Relaxed structures from a DFT study of these cases:
- a 2-atom W cluster on β-Si3N4(10-10) with 4.5 NH2 and 4.5 NH per nm²
- a single W adatom on β-Si3N4(10-10) with 4.5 NH2 and 4.5 NH per nm²
- a 3-atom W cluster on β-Si3N4(10-10) with 4.5 NH2 and 4.5 NH per nm²
- a 4-atom W cluster on β-Si3N4(10-10) with 4.5 NH2 and 4.5 NH per nm²
- a 5-atom W cluster on β-Si3N4(10-10) with 4.5 NH2 and 4.5 NH per nm²
- a 6-atom W cluster on β-Si3N4(10-10) with 4.5 NH2 and 4.5 NH per nm²

They can include metastable forms and reference structures, such as a clean host or a free molecule. Learned potentials proposed many of the starting structures, and made any amorphous part.

A slab (H30N54Si36W2), relaxed in rev-vdW-DF2 with the first 48 atoms held:
122
Lattice="11.5584 0 0 -1.5723 11.451 0 0 0 27.6" pbc="T T F"
H 10.956 0.417 2
H 8.768 2.326 2
H 6.58 4.234 2
H 4.391 6.142 2
H 2.203 8.051 2
H 0.014 9.96 2
H 4.838 0.961 3.159
H 2.649 2.87 3.159
H 0.461 4.778 3.159
H 9.831 6.686 3.159
H 7.642 8.595 3.159
H 5.454 10.504 3.159
Si 10.872 0.317 3.477
Si 8.683 2.225 3.477
Si 6.495 4.134 3.477
Si 4.306 6.042 3.477
Si 2.118 7.951 3.477
Si -0.071 9.859 3.477
N 5.232 0.477 3.956
N 9.247 0.663 3.975
N 3.044 2.386 3.956
N 7.058 2.571 3.975
N 0.855 4.294 3.956
N 4.87 4.48 3.975
N 10.225 6.203 3.956
N 2.681 6.388 3.975
N 8.037 8.111 3.956
N 0.493 8.297 3.975
N 5.848 10.02 3.956
N 9.863 10.205 3.975
N 0.355 1.511 4.179
N 9.725 3.42 4.179
N 7.536 5.328 4.179
N 5.348 7.237 4.179
N 3.159 9.145 4.179
N 0.971 11.054 4.179
Si 1.998 1.186 4.629
Si -0.19 3.095 4.629
Si 9.18 5.004 4.629
Si 6.991 6.912 4.629
Si 4.803 8.82 4.629
Si 2.614 10.729 4.629
Si 6.138 1.516 4.997
Si 3.95 3.425 4.997
Si 1.761 5.333 4.997
Si -0.427 7.242 4.997
Si 8.943 9.15 4.997
Si 6.754 11.059 4.997
N 7.246 0.585 5.947
N 5.062 2.501 5.961
N 2.883 4.421 5.977
N 0.697 6.329 5.976
N 10.059 8.232 5.963
N 7.861 10.128 5.953
N 2.088 1.283 6.361
N -0.102 3.17 6.365
N 9.29 5.079 6.364
N 7.137 7.016 6.358
N 4.96 8.965 6.364
N 2.726 10.862 6.353
Si 3.203 0.36 7.318
Si 1.017 2.256 7.332
Si 10.397 4.155 7.337
Si 8.225 6.064 7.326
Si 6.053 7.994 7.302
Si 3.836 9.913 7.284
Si 7.389 0.721 7.676
Si 5.187 2.623 7.696
Si 3.001 4.541 7.726
Si 0.809 6.453 7.725
Si 10.168 8.364 7.702
Si 7.987 10.279 7.685
N 9.022 0.406 8.101
N 6.828 2.279 8.148
N 4.637 4.178 8.227
N 0.227 8.02 8.224
N 9.608 9.941 8.174
N 4.169 1.376 8.33
N 1.957 3.312 8.316
N -0.253 5.239 8.319
N 2.445 6.112 8.272
N 5.128 6.907 8.266
N 9.086 7.171 8.333
N 2.885 8.853 8.251
N 0.133 1.248 8.438
N 7.333 5.031 8.4
N 6.909 9.074 8.391
N 0.731 10.783 8.379
N 4.746 10.952 8.375
N 9.515 3.15 8.456
Si 3.545 7.354 8.827
H 5.622 0.039 8.923
Si 10.044 1.552 8.916
Si 7.858 3.455 8.908
Si 5.696 5.391 8.879
Si 1.307 9.216 8.874
Si -0.889 11.111 8.911
H 7.466 8.508 9.049
H 3.803 1.532 9.27
H 1.785 3.272 9.32
H -0.196 5.011 9.311
H 9.327 6.815 9.258
W 5.222 9.557 10.218
N 3.833 7.679 10.53
N 9.839 1.184 10.567
N 7.511 3.261 10.59
N 5.517 5.426 10.604
N 1.394 9.036 10.592
N -0.927 10.797 10.612
H 9.016 0.602 10.852
H 7.428 2.287 10.906
H 5.778 4.525 11.017
H 6.106 6.145 11.044
H 4.282 6.883 11.002
H 2.975 7.949 11.027
H 0.486 9.177 11.044
H 2.084 9.672 11.023
H 9.704 10.986 11.007
H -0.238 11.315 11.161
H 10.157 1.788 11.321
H 8.072 3.782 11.266
W 5.644 10.524 12.003

A slab (H30N54Si36W3, net moment 2 μB), relaxed in r2SCAN+rVV10 with the first 48 atoms held:
123
Lattice="11.5584 0 0 -1.5723 11.451 0 0 0 27.6" pbc="T T F"
H 10.956 0.417 2
H 8.768 2.326 2
H 6.58 4.234 2
H 4.391 6.142 2
H 2.203 8.051 2
H 0.014 9.96 2
H 4.838 0.961 3.159
H 2.649 2.87 3.159
H 0.461 4.778 3.159
H 9.831 6.686 3.159
H 7.642 8.595 3.159
H 5.454 10.504 3.159
Si 10.872 0.317 3.477
Si 8.683 2.225 3.477
Si 6.495 4.134 3.477
Si 4.306 6.042 3.477
Si 2.118 7.951 3.477
Si -0.071 9.859 3.477
N 5.232 0.477 3.956
N 9.247 0.663 3.975
N 3.044 2.386 3.956
N 7.058 2.571 3.975
N 0.855 4.294 3.956
N 4.87 4.48 3.975
N 10.225 6.203 3.956
N 2.681 6.388 3.975
N 8.037 8.111 3.956
N 0.493 8.297 3.975
N 5.848 10.02 3.956
N 9.863 10.205 3.975
N 0.355 1.511 4.179
N 9.725 3.42 4.179
N 7.536 5.328 4.179
N 5.348 7.237 4.179
N 3.159 9.145 4.179
N 0.971 11.054 4.179
Si 1.998 1.186 4.629
Si -0.19 3.095 4.629
Si 9.18 5.004 4.629
Si 6.991 6.912 4.629
Si 4.803 8.82 4.629
Si 2.614 10.729 4.629
Si 6.138 1.516 4.997
Si 3.95 3.425 4.997
Si 1.761 5.333 4.997
Si -0.427 7.242 4.997
Si 8.943 9.15 4.997
Si 6.754 11.059 4.997
N 7.25 0.592 5.946
N 0.685 6.321 5.945
N 10.069 8.238 5.93
N 7.861 10.132 5.942
N 5.064 2.515 5.957
N 2.883 4.419 5.958
N 7.091 7.001 6.349
N 2.101 1.264 6.361
N -0.069 3.188 6.365
N 9.327 5.109 6.355
N 4.901 8.906 6.351
N 2.716 10.812 6.359
Si 3.221 0.346 7.32
Si 1.037 2.251 7.321
Si 10.415 4.169 7.32
Si 8.208 6.051 7.266
Si 6.022 7.995 7.301
Si 3.837 9.892 7.309
Si 10.194 8.386 7.647
Si 7.369 0.711 7.672
Si 5.187 2.64 7.693
Si 3.008 4.54 7.694
Si 0.815 6.456 7.665
Si 7.987 10.265 7.665
N 6.823 2.28 8.146
N 0.258 8.03 8.127
N 9.634 9.951 8.099
N 9.005 0.377 8.164
N 4.639 4.218 8.234
N 2.434 6.115 8.152
N 4.124 1.435 8.292
N 1.928 3.347 8.305
N 7.303 5.013 8.288
N -0.264 5.271 8.346
N 9.131 7.139 8.268
N 6.965 9.037 8.278
N 4.754 10.955 8.29
N 0.133 1.227 8.398
N 9.508 3.132 8.361
N 5.116 6.97 8.357
N 2.947 8.869 8.39
N 0.756 10.769 8.403
Si 7.867 3.472 8.839
Si 10.05 1.567 8.859
Si 5.731 5.438 8.871
Si 3.491 7.289 8.854
H 8.446 7.637 8.862
Si 1.314 9.194 8.877
Si -0.882 11.103 8.878
H 0.211 4.753 9.084
H 4.287 1.13 9.241
H 2.162 2.99 9.221
H 4.943 10.629 9.228
H 6.968 8.895 9.293
W 9.944 6.582 10.288
N 7.588 3.332 10.529
N 9.934 1.387 10.565
N 5.909 5.579 10.611
N 3.418 6.99 10.55
N 1.158 9.011 10.563
N -1.069 10.871 10.604
H 7.498 2.394 10.892
H 2.497 6.778 10.915
H 0.518 8.302 10.95
H -0.02 0.187 11.024
H 9.251 0.755 10.954
H 6.166 4.668 10.996
H 5.026 5.897 11.012
H 8.206 3.894 11.122
H -0.185 10.695 11.072
H 10.062 2.196 11.158
H 3.866 7.666 11.157
H 1.924 9.206 11.188
W 9.338 8.594 11.305
W 7.988 6.685 11.517

A slab (H30N54Si36W3, net moment 2 μB), relaxed in r2SCAN+rVV10 with the first 48 atoms held:
123
Lattice="11.5584 0 0 -1.5723 11.451 0 0 0 27.6" pbc="T T F"
H 10.956 0.417 2
H 8.768 2.326 2
H 6.58 4.234 2
H 4.391 6.142 2
H 2.203 8.051 2
H 0.014 9.96 2
H 4.838 0.961 3.159
H 2.649 2.87 3.159
H 0.461 4.778 3.159
H 9.831 6.686 3.159
H 7.642 8.595 3.159
H 5.454 10.504 3.159
Si 10.872 0.317 3.477
Si 8.683 2.225 3.477
Si 6.495 4.134 3.477
Si 4.306 6.042 3.477
Si 2.118 7.951 3.477
Si -0.071 9.859 3.477
N 5.232 0.477 3.956
N 9.247 0.663 3.975
N 3.044 2.386 3.956
N 7.058 2.571 3.975
N 0.855 4.294 3.956
N 4.87 4.48 3.975
N 10.225 6.203 3.956
N 2.681 6.388 3.975
N 8.037 8.111 3.956
N 0.493 8.297 3.975
N 5.848 10.02 3.956
N 9.863 10.205 3.975
N 0.355 1.511 4.179
N 9.725 3.42 4.179
N 7.536 5.328 4.179
N 5.348 7.237 4.179
N 3.159 9.145 4.179
N 0.971 11.054 4.179
Si 1.998 1.186 4.629
Si -0.19 3.095 4.629
Si 9.18 5.004 4.629
Si 6.991 6.912 4.629
Si 4.803 8.82 4.629
Si 2.614 10.729 4.629
Si 6.138 1.516 4.997
Si 3.95 3.425 4.997
Si 1.761 5.333 4.997
Si -0.427 7.242 4.997
Si 8.943 9.15 4.997
Si 6.754 11.059 4.997
N 5.062 2.498 5.944
N 2.877 4.418 5.927
N 0.684 6.321 5.947
N 7.874 10.145 5.949
N 7.253 0.6 5.952
N 10.062 8.238 5.956
N 2.111 1.275 6.361
N -0.08 3.197 6.357
N 9.282 5.095 6.356
N 7.099 7.005 6.357
N 4.917 8.907 6.358
N 2.727 10.81 6.356
Si 3.24 0.347 7.303
Si 1.023 2.266 7.291
Si 10.41 4.19 7.311
Si 8.219 6.091 7.312
Si 6.034 7.991 7.32
Si 3.854 9.895 7.314
Si 3.009 4.565 7.638
Si 7.379 0.735 7.681
Si 5.206 2.644 7.663
Si 0.811 6.447 7.676
Si 10.19 8.361 7.69
Si 8 10.275 7.677
N 4.638 4.22 8.096
N 2.456 6.119 8.117
N 9.016 0.401 8.158
N 6.827 2.316 8.168
N 0.273 8.024 8.17
N 9.637 9.941 8.187
N 0.112 1.218 8.322
N 4.125 1.455 8.283
N 2.03 3.277 8.317
N -0.196 5.216 8.283
N 9.148 7.148 8.293
N 6.952 9.068 8.286
N 4.746 10.989 8.281
N 9.499 3.159 8.364
N 7.311 5.077 8.386
N 5.141 6.975 8.415
N 2.966 8.87 8.395
N 0.771 10.78 8.378
H 2.777 2.584 8.563
Si 10.071 1.605 8.83
Si -0.854 11.146 8.843
Si 7.877 3.511 8.857
Si 5.669 5.381 8.864
Si 3.491 7.286 8.875
Si 1.328 9.21 8.861
H 9.314 6.837 9.24
H 7.106 8.765 9.236
H 4.173 1.245 9.277
H -0.156 4.985 9.283
H 4.785 10.781 9.269
N 5.491 5.018 10.526
N 3.18 7.074 10.538
N 9.899 1.508 10.589
W 1.587 3.31 10.575
N 7.866 3.319 10.578
N 1.117 9.158 10.58
N -0.854 11.072 10.61
H 8.975 1.964 10.783
H 4.625 4.58 10.83
H -0.273 10.234 10.836
H 9.815 0.56 10.948
H 2.824 6.183 10.877
H 6.943 3.486 10.971
H 8.512 3.958 11.04
H 1.269 8.232 10.964
H 9.8 10.897 11.035
H 1.744 9.787 11.076
H 5.829 5.648 11.239
H 3.729 7.53 11.251
W 1.577 1.369 11.805
W -0.244 2.714 11.844

A slab (H30N54Si36W3), relaxed in r2SCAN+rVV10 with the first 48 atoms held:
123
Lattice="11.5584 0 0 -1.5723 11.451 0 0 0 27.6" pbc="T T F"
H 10.956 0.417 2
H 8.768 2.326 2
H 6.58 4.234 2
H 4.391 6.142 2
H 2.203 8.051 2
H 0.014 9.96 2
H 4.838 0.961 3.159
H 2.649 2.87 3.159
H 0.461 4.778 3.159
H 9.831 6.686 3.159
H 7.642 8.595 3.159
H 5.454 10.504 3.159
Si 10.872 0.317 3.477
Si 8.683 2.225 3.477
Si 6.495 4.134 3.477
Si 4.306 6.042 3.477
Si 2.118 7.951 3.477
Si -0.071 9.859 3.477
N 5.232 0.477 3.956
N 9.247 0.663 3.975
N 3.044 2.386 3.956
N 7.058 2.571 3.975
N 0.855 4.294 3.956
N 4.87 4.48 3.975
N 10.225 6.203 3.956
N 2.681 6.388 3.975
N 8.037 8.111 3.956
N 0.493 8.297 3.975
N 5.848 10.02 3.956
N 9.863 10.205 3.975
N 0.355 1.511 4.179
N 9.725 3.42 4.179
N 7.536 5.328 4.179
N 5.348 7.237 4.179
N 3.159 9.145 4.179
N 0.971 11.054 4.179
Si 1.998 1.186 4.629
Si -0.19 3.095 4.629
Si 9.18 5.004 4.629
Si 6.991 6.912 4.629
Si 4.803 8.82 4.629
Si 2.614 10.729 4.629
Si 6.138 1.516 4.997
Si 3.95 3.425 4.997
Si 1.761 5.333 4.997
Si -0.427 7.242 4.997
Si 8.943 9.15 4.997
Si 6.754 11.059 4.997
N 7.251 0.591 5.946
N 5.058 2.497 5.936
N 2.87 4.41 5.937
N 0.687 6.322 5.947
N 10.062 8.245 5.964
N 7.882 10.148 5.965
N 2.123 1.302 6.348
N -0.089 3.2 6.347
N 2.751 10.817 6.347
N 9.279 5.095 6.361
N 7.093 6.989 6.364
N 4.92 8.899 6.36
Si 3.236 0.354 7.25
Si 1.041 2.293 7.292
Si 10.406 4.182 7.313
Si 8.22 6.083 7.327
Si 6.04 7.986 7.325
Si 3.859 9.886 7.31
Si 7.385 0.736 7.667
Si 5.193 2.659 7.655
Si 3.004 4.544 7.659
Si 0.818 6.447 7.674
Si 10.192 8.375 7.703
Si 8.008 10.281 7.704
N 6.823 2.317 8.106
N 4.659 4.239 8.062
N 2.46 6.115 8.148
N 9.005 0.405 8.168
N 0.276 8.022 8.153
N 0.111 1.257 8.302
N 4.195 1.368 8.321
N 2.004 3.303 8.272
N -0.215 5.232 8.288
N 9.137 7.164 8.29
N 6.948 9.072 8.291
N 9.651 9.96 8.256
N 0.775 10.773 8.305
N 4.738 10.996 8.289
N 9.507 3.166 8.396
N 7.328 5.063 8.431
N 5.138 6.97 8.422
N 2.956 8.875 8.382
H 4.916 0.715 8.687
Si 10.065 1.588 8.85
Si -0.824 11.2 8.845
Si 7.868 3.465 8.878
Si 5.679 5.383 8.854
Si 3.488 7.304 8.871
Si 1.314 9.213 8.852
H 1.902 3.271 9.304
H -0.104 4.972 9.259
H 9.189 6.945 9.275
H 7.001 8.852 9.275
H 4.8 10.782 9.279
W 3.129 1.326 10.28
N 1.109 0.091 10.537
N 7.674 3.168 10.54
N 1.033 9.151 10.543
N 10.069 1.329 10.555
N 5.401 5.102 10.588
N 3.342 7.127 10.575
H 6.84 2.693 10.904
H 0.32 0.523 11.01
H 9.148 1.193 10.952
H 5.013 5.95 11.011
H 2.7 6.439 10.951
H 0.948 8.239 10.967
H -0.171 10.712 11.047
H 10.53 2.057 11.092
H 6.254 4.821 11.066
H 1.626 9.767 11.105
H 3.403 7.939 11.172
W 3.839 3.448 11.269
H 8.274 3.529 11.264
W 4.521 1.444 12.039

A slab (H30N54Si36W3, net moment 2 μB), relaxed in r2SCAN+rVV10 with the first 48 atoms held:
123
Lattice="11.5584 0 0 -1.5723 11.451 0 0 0 27.6" pbc="T T F"
H 10.956 0.417 2
H 8.768 2.326 2
H 6.58 4.234 2
H 4.391 6.142 2
H 2.203 8.051 2
H 0.014 9.96 2
H 4.838 0.961 3.159
H 2.649 2.87 3.159
H 0.461 4.778 3.159
H 9.831 6.686 3.159
H 7.642 8.595 3.159
H 5.454 10.504 3.159
Si 10.872 0.317 3.477
Si 8.683 2.225 3.477
Si 6.495 4.134 3.477
Si 4.306 6.042 3.477
Si 2.118 7.951 3.477
Si -0.071 9.859 3.477
N 5.232 0.477 3.956
N 9.247 0.663 3.975
N 3.044 2.386 3.956
N 7.058 2.571 3.975
N 0.855 4.294 3.956
N 4.87 4.48 3.975
N 10.225 6.203 3.956
N 2.681 6.388 3.975
N 8.037 8.111 3.956
N 0.493 8.297 3.975
N 5.848 10.02 3.956
N 9.863 10.205 3.975
N 0.355 1.511 4.179
N 9.725 3.42 4.179
N 7.536 5.328 4.179
N 5.348 7.237 4.179
N 3.159 9.145 4.179
N 0.971 11.054 4.179
Si 1.998 1.186 4.629
Si -0.19 3.095 4.629
Si 9.18 5.004 4.629
Si 6.991 6.912 4.629
Si 4.803 8.82 4.629
Si 2.614 10.729 4.629
Si 6.138 1.516 4.997
Si 3.95 3.425 4.997
Si 1.761 5.333 4.997
Si -0.427 7.242 4.997
Si 8.943 9.15 4.997
Si 6.754 11.059 4.997
N 7.252 0.592 5.947
N 5.057 2.504 5.944
N 2.874 4.417 5.949
N 0.691 6.331 5.943
N 10.056 8.233 5.942
N 7.869 10.143 5.946
N 2.122 1.268 6.359
N -0.076 3.175 6.365
N 9.317 5.098 6.354
N 7.12 7.012 6.351
N 4.923 8.907 6.359
N 2.731 10.806 6.359
Si 3.245 0.352 7.313
Si 1.05 2.256 7.306
Si 10.406 4.167 7.322
Si 8.23 6.073 7.298
Si 6.047 7.991 7.304
Si 3.859 9.897 7.314
Si 7.375 0.742 7.678
Si 5.204 2.627 7.671
Si 2.992 4.539 7.675
Si 0.805 6.446 7.669
Si 10.173 8.345 7.663
Si 7.985 10.264 7.67
N 6.839 2.317 8.116
N 0.249 8.023 8.142
N 9.621 9.918 8.144
N 9.018 0.388 8.164
N 4.623 4.201 8.162
N 2.44 6.119 8.153
N 4.138 1.432 8.306
N 1.943 3.333 8.312
N 7.325 5.041 8.322
N -0.222 5.229 8.321
N 9.145 7.133 8.302
N 6.953 9.053 8.302
N 4.763 10.974 8.289
N 0.154 1.211 8.366
N 9.514 3.144 8.398
N 5.147 6.951 8.367
N 2.96 8.865 8.391
N 0.773 10.766 8.387
Si 10.071 1.584 8.815
Si 5.719 5.373 8.782
Si 3.517 7.282 8.849
Si 1.32 9.181 8.843
Si -0.871 11.088 8.818
Si 7.878 3.48 9.002
H 0.264 4.694 9.034
H 2.312 2.88 9.139
H 9.49 6.678 9.138
H 4.453 1.03 9.18
H 7.268 8.634 9.166
H 4.93 10.687 9.245
N 1.232 8.872 10.539
N -1.099 10.906 10.536
N 10.065 1.501 10.584
N 5.656 5.168 10.557
N 3.493 7.001 10.56
H 10.68 0.709 10.844
H 10.654 4.748 10.835
H 10.101 10.015 10.846
H 10.546 2.363 10.918
H 4.694 5.351 10.866
H 2.572 7.186 10.944
H 0.334 8.647 10.938
H 6.214 5.899 11.005
H 4.146 7.582 11.076
H 1.76 9.454 11.175
H -0.351 11.198 11.15
W 6.979 3.446 11.264
N 10.582 4.254 11.716
W 8.306 1.571 11.832
H -0.131 4.404 12.259
W 8.853 3.727 12.6

A slab (H30N54Si36W3, net moment 2 μB), relaxed in PBEsol with the first 48 atoms held:
123
Lattice="11.5584 0 0 -1.5723 11.451 0 0 0 27.6" pbc="T T F"
H 10.956 0.417 2
H 8.768 2.326 2
H 6.58 4.234 2
H 4.391 6.142 2
H 2.203 8.051 2
H 0.014 9.96 2
H 4.838 0.961 3.159
H 2.649 2.87 3.159
H 0.461 4.778 3.159
H 9.831 6.686 3.159
H 7.642 8.595 3.159
H 5.454 10.504 3.159
Si 10.872 0.317 3.477
Si 8.683 2.225 3.477
Si 6.495 4.134 3.477
Si 4.306 6.042 3.477
Si 2.118 7.951 3.477
Si -0.071 9.859 3.477
N 5.232 0.477 3.956
N 9.247 0.663 3.975
N 3.044 2.386 3.956
N 7.058 2.571 3.975
N 0.855 4.294 3.956
N 4.87 4.48 3.975
N 10.225 6.203 3.956
N 2.681 6.388 3.975
N 8.037 8.111 3.956
N 0.493 8.297 3.975
N 5.848 10.02 3.956
N 9.863 10.205 3.975
N 0.355 1.511 4.179
N 9.725 3.42 4.179
N 7.536 5.328 4.179
N 5.348 7.237 4.179
N 3.159 9.145 4.179
N 0.971 11.054 4.179
Si 1.998 1.186 4.629
Si -0.19 3.095 4.629
Si 9.18 5.004 4.629
Si 6.991 6.912 4.629
Si 4.803 8.82 4.629
Si 2.614 10.729 4.629
Si 6.138 1.516 4.997
Si 3.95 3.425 4.997
Si 1.761 5.333 4.997
Si -0.427 7.242 4.997
Si 8.943 9.15 4.997
Si 6.754 11.059 4.997
N 0.685 6.32 5.949
N 10.069 8.239 5.936
N 7.858 10.132 5.948
N 7.251 0.597 5.955
N 5.067 2.517 5.964
N 2.883 4.419 5.964
N 2.102 1.268 6.369
N -0.064 3.195 6.373
N 9.326 5.11 6.36
N 7.087 7.003 6.354
N 4.904 8.913 6.358
N 2.714 10.816 6.368
Si 3.222 0.354 7.336
Si 1.039 2.256 7.336
Si 10.418 4.179 7.331
Si 8.21 6.061 7.274
Si 6.026 8.004 7.318
Si 3.839 9.9 7.323
Si 7.37 0.721 7.687
Si 5.19 2.652 7.705
Si 3.013 4.549 7.702
Si 0.816 6.466 7.673
Si 10.196 8.39 7.661
Si 7.985 10.265 7.676
N 0.273 8.047 8.117
N 9.637 9.96 8.101
N 9.006 0.383 8.178
N 6.826 2.292 8.179
N 4.643 4.229 8.243
N 2.436 6.123 8.166
N 4.119 1.45 8.316
N 1.923 3.359 8.335
N 7.31 5.032 8.321
N 9.15 7.133 8.273
N 6.96 9.046 8.308
N 4.746 10.97 8.318
N 0.139 1.238 8.434
N 9.512 3.143 8.384
N -0.251 5.27 8.383
N 5.115 6.984 8.383
N 2.953 8.886 8.425
N 0.76 10.786 8.445
Si 10.049 1.574 8.882
Si 7.871 3.489 8.875
Si 5.729 5.451 8.904
Si 3.49 7.299 8.882
Si 1.312 9.201 8.907
Si -0.89 11.101 8.908
H 0.325 4.679 9.005
H 8.489 7.574 8.979
H 4.364 1.08 9.235
H 2.247 2.933 9.205
H 5.014 10.575 9.219
H 7.055 8.819 9.319
W 9.949 6.506 10.258
N 9.913 1.386 10.597
N 7.615 3.421 10.581
N 5.863 5.578 10.648
N 3.406 6.993 10.587
N 1.108 8.991 10.592
N -1.13 10.845 10.633
H 2.464 6.793 10.935
H 0.467 8.235 10.933
H 11.443 0.173 11.028
H 9.221 0.737 10.968
H 7.637 2.493 11.003
H 6.151 4.66 11.03
H 4.949 5.892 11.021
H 8.244 4.074 11.103
H -0.239 10.689 11.12
H 10.011 2.21 11.192
H 3.837 7.695 11.193
W 9.506 8.518 11.334
H 1.841 9.21 11.261
W 7.967 6.768 11.422

A slab (H30N54Si36W3, net moment 2 μB), relaxed in rev-vdW-DF2 with the first 48 atoms held:
123
Lattice="11.5584 0 0 -1.5723 11.451 0 0 0 27.6" pbc="T T F"
H 10.956 0.417 2
H 8.768 2.326 2
H 6.58 4.234 2
H 4.391 6.142 2
H 2.203 8.051 2
H 0.014 9.96 2
H 4.838 0.961 3.159
H 2.649 2.87 3.159
H 0.461 4.778 3.159
H 9.831 6.686 3.159
H 7.642 8.595 3.159
H 5.454 10.504 3.159
Si 10.872 0.317 3.477
Si 8.683 2.225 3.477
Si 6.495 4.134 3.477
Si 4.306 6.042 3.477
Si 2.118 7.951 3.477
Si -0.071 9.859 3.477
N 5.232 0.477 3.956
N 9.247 0.663 3.975
N 3.044 2.386 3.956
N 7.058 2.571 3.975
N 0.855 4.294 3.956
N 4.87 4.48 3.975
N 10.225 6.203 3.956
N 2.681 6.388 3.975
N 8.037 8.111 3.956
N 0.493 8.297 3.975
N 5.848 10.02 3.956
N 9.863 10.205 3.975
N 0.355 1.511 4.179
N 9.725 3.42 4.179
N 7.536 5.328 4.179
N 5.348 7.237 4.179
N 3.159 9.145 4.179
N 0.971 11.054 4.179
Si 1.998 1.186 4.629
Si -0.19 3.095 4.629
Si 9.18 5.004 4.629
Si 6.991 6.912 4.629
Si 4.803 8.82 4.629
Si 2.614 10.729 4.629
Si 6.138 1.516 4.997
Si 3.95 3.425 4.997
Si 1.761 5.333 4.997
Si -0.427 7.242 4.997
Si 8.943 9.15 4.997
Si 6.754 11.059 4.997
N 10.069 8.239 5.943
N 7.251 0.593 5.957
N 5.066 2.514 5.967
N 2.883 4.419 5.968
N 0.684 6.321 5.954
N 7.862 10.133 5.954
N 2.102 1.266 6.37
N -0.069 3.189 6.374
N 9.326 5.112 6.368
N 7.093 7.003 6.363
N 4.904 8.908 6.361
N 2.717 10.814 6.368
Si 3.229 0.357 7.339
Si 1.045 2.26 7.34
Si 10.426 4.181 7.339
Si 8.219 6.066 7.294
Si 6.029 8.005 7.326
Si 3.847 9.904 7.328
Si 7.386 0.728 7.689
Si 5.202 2.655 7.709
Si 3.022 4.554 7.709
Si 0.829 6.472 7.681
Si 10.214 8.403 7.668
Si 8.005 10.28 7.684
N 0.286 8.055 8.135
N 9.656 9.973 8.124
N 9.025 0.397 8.182
N 6.843 2.301 8.171
N 4.657 4.235 8.244
N 2.452 6.134 8.172
N 4.136 1.448 8.314
N 1.935 3.363 8.33
N 9.144 7.161 8.312
N 6.984 9.045 8.31
N 4.772 10.968 8.311
N 0.151 1.25 8.449
N 9.529 3.157 8.416
N 7.328 5.043 8.361
N -0.257 5.289 8.373
N 5.134 6.993 8.416
N 2.97 8.895 8.443
N 0.777 10.795 8.456
Si 10.064 1.584 8.906
Si 7.882 3.489 8.894
Si 5.736 5.449 8.93
Si 3.502 7.307 8.904
H 8.429 7.687 8.862
Si 1.329 9.212 8.923
Si -0.866 11.122 8.933
H 0.215 4.766 9.121
H 4.241 1.183 9.293
H 2.145 3.018 9.267
H 6.951 8.922 9.335
H 4.88 10.697 9.287
W 9.881 6.564 10.353
N 9.925 1.386 10.62
N 7.597 3.351 10.594
N 3.403 6.992 10.608
N 1.155 9.005 10.613
N 5.844 5.539 10.682
N -1.063 10.895 10.665
H 9.252 0.716 10.989
H 7.532 2.404 10.964
H 2.464 6.782 10.954
H 0.507 8.288 10.993
H -0.029 0.217 11.08
H 6.115 4.619 11.059
H 4.936 5.845 11.061
H -0.176 10.723 11.144
H 10.019 2.197 11.23
H 8.205 3.934 11.194
H 3.839 7.678 11.228
H 1.904 9.233 11.262
W 9.421 8.553 11.456
W 7.92 6.761 11.577
